Relaxed crystal structures

Sc2NiIn8 (P4/mmm), relaxed in r2SCAN:
{"group": "P4/mmm", "cell": {"a": 4.506, "c": 11.748}, "sites": [["Sc", "2g", 0, 0, 0.3106], ["Ni", "1a", 0, 0, 0], ["In", "2e", 0, 0.5, 0.5], ["In", "2h", 0.5, 0.5, 0.3083], ["In", "4i", 0, 0.5, 0.1248]]}

Li2MgIn8 (P4/mmm), relaxed in r2SCAN:
{"group": "P4/mmm", "cell": {"a": 4.489, "c": 13.085}, "sites": [["Li", "2g", 0, 0, 0.3312], ["Mg", "1a", 0, 0, 0], ["In", "2e", 0, 0.5, 0.5], ["In", "2h", 0.5, 0.5, 0.3239], ["In", "4i", 0, 0.5, 0.1559]]}

Mg2NiIn8 (P4/mmm), relaxed in r2SCAN:
{"group": "P4/mmm", "cell": {"a": 4.494, "c": 12.421}, "sites": [["Mg", "2g", 0, 0, 0.3104], ["Ni", "1a", 0, 0, 0], ["In", "2e", 0, 0.5, 0.5], ["In", "2h", 0.5, 0.5, 0.3052], ["In", "4i", 0, 0.5, 0.1211]]}

Tm2CoIn8 (P4/mmm), relaxed in r2SCAN:
{"group": "P4/mmm", "cell": {"a": 4.536, "c": 12}, "sites": [["Tm", "2g", 0, 0, 0.3072], ["Co", "1a", 0, 0, 0], ["In", "2e", 0, 0.5, 0.5], ["In", "2h", 0.5, 0.5, 0.3067], ["In", "4i", 0, 0.5, 0.1197]]}

Tm2CoIn8 (P4/mmm), relaxed in PBEsol:
{"group": "P4/mmm", "cell": {"a": 4.497, "c": 11.91}, "sites": [["Tm", "2g", 0, 0, 0.3071], ["Co", "1a", 0, 0, 0], ["In", "2e", 0, 0.5, 0.5], ["In", "2h", 0.5, 0.5, 0.3076], ["In", "4i", 0, 0.5, 0.1201]]}

Sc2NiGa8 (P4/mmm), relaxed in r2SCAN:
{"group": "P4/mmm", "cell": {"a": 4.108, "c": 10.596}, "sites": [["Sc", "2g", 0, 0, 0.3109], ["Ni", "1a", 0, 0, 0], ["Ga", "2e", 0, 0.5, 0.5], ["Ga", "2h", 0.5, 0.5, 0.3048], ["Ga", "4i", 0, 0.5, 0.1237]]}
